Relaxed surfaces of MnSe2O7 (P-3)

Miller indices refer to the conventional cell with roughly a = 4.6 Å, c = 14.5 Å. A slab's termination, or an adsorbate's site, needn't be the most stable one. Unless it was free, the lattice is the bulk crystal's, which may come from another functional.

A (0001) slab (4 Mn, 28 O and 8 Se atoms), relaxed in r2SCAN+rVV10+U:
40
Lattice="4.8256 0 0 -0.0037 8.3618 0 0 0 26.7185" pbc="T T F"
O 2.411 1.395 7.133
O 4.822 5.576 7.133
Se 2.411 1.392 8.713
Se 4.822 5.573 8.713
O 1.536 0.095 9.335
O 3.971 1.284 9.336
O 1.724 2.797 9.339
O 3.947 4.276 9.335
O 1.557 5.465 9.336
O 4.135 6.978 9.339
Mn 2.409 4.179 10.437
Mn 4.82 8.36 10.437
O 0.665 1.369 11.557
O 3.262 2.917 11.561
O 0.887 4.073 11.555
O 3.076 5.55 11.557
O 0.847 7.098 11.561
O 3.298 8.254 11.555
Se 4.824 2.785 12.224
Se 2.409 6.966 12.224
Se 2.414 1.385 14.494
Se -0.001 5.566 14.494
O 1.525 0.097 15.163
O 3.976 1.253 15.157
O 1.747 2.801 15.162
O 3.936 4.277 15.163
O 1.561 5.433 15.157
O 4.158 6.982 15.162
Mn 2.414 4.172 16.282
Mn -0.001 8.353 16.282
O 0.688 1.373 17.38
O 3.266 2.886 17.382
O 0.876 4.075 17.384
O 3.099 5.554 17.38
O 0.852 7.067 17.382
O 3.287 8.256 17.384
Se 0.001 2.778 18.006
Se 2.412 6.958 18.006
O 0.001 2.775 19.585
O 2.412 6.956 19.585

A (0001) slab (4 Mn, 28 O and 8 Se atoms), relaxed in r2SCAN+rVV10+U:
40
Lattice="4.8256 0 0 -0.0037 8.3618 0 0 0 24.6847" pbc="T T F"
Se 2.412 1.394 7.134
Se -0.002 5.575 7.134
O 1.523 0.108 7.8
O 3.972 1.26 7.794
O 1.747 2.809 7.799
O 3.934 4.289 7.8
O 1.558 5.441 7.794
O 4.158 6.99 7.799
Mn 0.001 0 8.918
Mn 2.412 4.181 8.918
O 0.68 1.381 10.018
O 3.267 2.901 10.021
O 0.878 4.079 10.022
O 3.091 5.562 10.018
O 0.852 7.082 10.021
O 3.289 8.26 10.022
Se -0.001 2.787 10.641
Se 2.41 6.968 10.641
O -0.001 2.785 12.222
O 2.41 6.966 12.222
O 2.412 1.391 12.462
O -0.003 5.572 12.462
Se 2.412 1.388 14.043
Se -0.002 5.569 14.043
O 1.534 0.096 14.663
O 3.97 1.274 14.664
O 1.732 2.794 14.666
O 3.945 4.277 14.663
O 1.556 5.455 14.664
O 4.143 6.975 14.666
Mn 2.41 4.175 15.766
Mn 4.821 8.356 15.766
O 0.664 1.367 16.886
O 3.265 2.915 16.891
O 0.888 4.068 16.884
O 3.075 5.547 16.886
O 0.85 7.096 16.891
O 3.299 8.249 16.884
Se -0.001 2.782 17.55
Se 2.41 6.962 17.55

A (0001) slab (8 Mn, 56 O and 16 Se atoms), relaxed in r2SCAN+rVV10+U with the first 40 atoms held:
80
Lattice="4.8256 0 0 -0.0037 8.3618 0 0 0 39.3831" pbc="T T F"
Se 2.412 1.388 14.489
Se -0.002 5.569 14.489
O 1.523 0.1 15.158
O 3.974 1.257 15.153
O 1.746 2.804 15.157
O 3.934 4.281 15.158
O 1.559 5.437 15.153
O 4.157 6.985 15.157
Mn 2.412 4.176 16.276
Mn -0.002 8.357 16.276
O 0.681 1.376 17.375
O 3.267 2.894 17.377
O 0.876 4.075 17.377
O 3.092 5.557 17.375
O 0.852 7.075 17.377
O 3.287 8.256 17.377
Se -0.001 2.781 17.998
Se 2.41 6.962 17.998
O 0 2.779 19.578
O 2.411 6.96 19.578
O 2.413 1.385 19.805
O -0.002 5.566 19.805
Se 2.413 1.383 21.386
Se -0.001 5.564 21.386
O 1.536 0.09 22.006
O 3.971 1.27 22.006
O 1.731 2.788 22.009
O 3.947 4.271 22.006
O 1.557 5.451 22.006
O 4.142 6.969 22.009
Mn 2.411 4.17 23.107
Mn -0.003 8.351 23.107
O 0.667 1.36 24.226
O 3.264 2.908 24.23
O 0.889 4.064 24.225
O 3.078 5.541 24.226
O 0.85 7.089 24.23
O 3.3 8.245 24.225
Se 0 2.776 24.894
Se 2.411 6.957 24.894
O 2.411 1.395 7.133
O 4.822 5.576 7.133
Se 2.411 1.392 8.713
Se 4.822 5.573 8.713
O 1.536 0.095 9.335
O 3.971 1.284 9.336
O 1.724 2.797 9.339
O 3.947 4.276 9.335
O 1.557 5.465 9.336
O 4.135 6.978 9.339
Mn 2.409 4.179 10.437
Mn 4.82 8.36 10.437
O 0.665 1.369 11.557
O 3.262 2.917 11.561
O 0.887 4.073 11.555
O 3.076 5.55 11.557
O 0.847 7.098 11.561
O 3.298 8.254 11.555
Se 4.824 2.785 12.224
Se 2.409 6.966 12.224
Se 2.415 1.379 27.159
Se 0 5.56 27.159
O 1.526 0.091 27.828
O 3.976 1.247 27.822
O 1.747 2.795 27.826
O 3.937 4.272 27.828
O 1.562 5.428 27.822
O 4.158 6.976 27.826
Mn 2.414 4.167 28.947
Mn 0 8.348 28.947
O 0.689 1.368 30.044
O 3.267 2.88 30.047
O 0.876 4.07 30.048
O 3.1 5.548 30.044
O 0.852 7.061 30.047
O 3.287 8.251 30.048
Se 0.002 2.772 30.67
Se 2.413 6.953 30.67
O 0.002 2.77 32.25
O 2.413 6.951 32.25

A (0001) slab (8 Mn, 56 O and 16 Se atoms), relaxed in r2SCAN+rVV10+U with the first 44 atoms held:
80
Lattice="4.8256 0 0 -0.0037 8.3618 0 0 0 37.3493" pbc="T T F"
O -0.001 2.785 12.229
O 2.41 6.966 12.229
O 2.412 1.391 12.455
O -0.003 5.571 12.455
Se 2.413 1.389 14.036
Se -0.002 5.569 14.036
O 1.536 0.095 14.656
O 3.971 1.275 14.657
O 1.731 2.793 14.659
O 3.947 4.276 14.656
O 1.556 5.456 14.657
O 4.142 6.974 14.659
Mn 2.411 4.175 15.758
Mn -0.004 8.356 15.758
O 0.666 1.366 16.877
O 3.264 2.913 16.881
O 0.889 4.07 16.876
O 3.077 5.547 16.877
O 0.849 7.094 16.881
O 3.3 8.251 16.876
Se 0 2.782 17.545
Se 2.411 6.963 17.545
Se 2.412 1.388 19.805
Se -0.002 5.569 19.805
O 1.523 0.1 20.474
O 3.974 1.257 20.468
O 1.746 2.804 20.472
O 3.934 4.281 20.474
O 1.559 5.437 20.468
O 4.157 6.985 20.472
Mn 2.412 4.176 21.592
Mn -0.002 8.357 21.592
O 0.681 1.376 22.69
O 3.267 2.894 22.693
O 0.876 4.075 22.693
O 3.092 5.557 22.69
O 0.852 7.075 22.693
O 3.287 8.256 22.693
Se -0.001 2.781 23.313
Se 2.41 6.962 23.313
O 0 2.779 24.894
O 2.411 6.96 24.894
O 2.413 1.385 25.12
O -0.002 5.566 25.12
Se 2.412 1.395 7.142
Se -0.003 5.576 7.142
O 1.523 0.108 7.808
O 3.972 1.261 7.801
O 1.747 2.81 7.806
O 3.934 4.289 7.808
O 1.558 5.442 7.801
O 4.158 6.991 7.806
Mn 0.001 0.001 8.925
Mn 2.412 4.182 8.925
O 0.679 1.382 10.025
O 3.267 2.902 10.028
O 0.878 4.08 10.029
O 3.09 5.563 10.025
O 0.852 7.083 10.028
O 3.289 8.261 10.029
Se -0.001 2.788 10.648
Se 2.41 6.969 10.648
Se 2.413 1.382 26.701
Se -0.002 5.563 26.701
O 1.534 0.09 27.32
O 3.971 1.267 27.321
O 1.733 2.788 27.324
O 3.945 4.271 27.32
O 1.556 5.448 27.321
O 4.144 6.968 27.324
Mn 2.411 4.169 28.424
Mn -0.003 8.35 28.424
O 0.665 1.36 29.543
O 3.265 2.909 29.549
O 0.889 4.062 29.542
O 3.076 5.541 29.543
O 0.851 7.09 29.549
O 3.3 8.242 29.542
Se 0 2.775 30.208
Se 2.411 6.956 30.208
